Relaxed structures: BiOCl on BiOBr

In the stack, the two sheets are strained by up to about 3% to share a cell.

The stack (Bi20Br10Cl10O20), relaxed in r2SCAN+rVV10:
60
Lattice="8.6625 0 0 0 8.6625 0 0 0 28.3372" pbc="T T F"
Br 4.331 0 6.981
Br 0.867 1.732 6.982
Br 6.063 3.464 6.982
Br 2.6 5.198 6.982
Br 7.796 6.931 6.982
Bi 6.931 0.866 8.587
Bi 3.466 2.599 8.587
Bi 0 4.332 8.586
Bi 5.197 6.062 8.587
Bi 1.732 7.797 8.587
O 0.001 0 9.849
O 7.796 2.598 9.848
O 1.733 3.464 9.849
O 4.33 4.332 9.849
O 6.93 5.199 9.847
O 0.868 6.064 9.849
O 2.6 0.865 9.852
O 5.196 1.731 9.851
O 3.466 6.932 9.853
O 6.062 7.798 9.851
Bi 4.332 0.001 11.11
Bi 0.866 1.733 11.113
Bi 6.065 3.465 11.117
Bi 2.599 5.198 11.112
Bi 7.795 6.93 11.115
Br 6.93 0.879 12.717
Br 3.459 2.604 12.73
Br 8.653 4.325 12.664
Br 5.216 6.062 12.714
Br 1.729 7.785 12.735
Cl 2.037 1.043 16.028
Cl 5.517 2.771 16.019
Cl 3.758 6.234 16.042
Cl 7.242 7.949 16.028
Cl 0.319 4.507 16.089
Bi 4.641 0.17 17.415
Bi 8.106 1.902 17.414
Bi 2.909 3.634 17.412
Bi 6.373 5.369 17.414
Bi 1.178 7.1 17.41
O 0.309 0.17 18.675
O 6.373 1.036 18.672
O 3.776 1.902 18.674
O 1.177 2.767 18.676
O 7.239 3.633 18.674
O 4.642 4.501 18.675
O 2.044 5.368 18.677
O 8.105 6.234 18.677
O 5.507 7.101 18.674
O 2.909 7.968 18.673
Bi 2.042 1.036 19.936
Bi 5.508 2.77 19.936
Bi 0.31 4.502 19.935
Bi 3.774 6.233 19.936
Bi 7.241 7.966 19.936
Cl 4.639 0.169 21.319
Cl 8.106 1.902 21.32
Cl 2.91 3.636 21.32
Cl 6.373 5.368 21.318
Cl 1.176 7.097 21.319
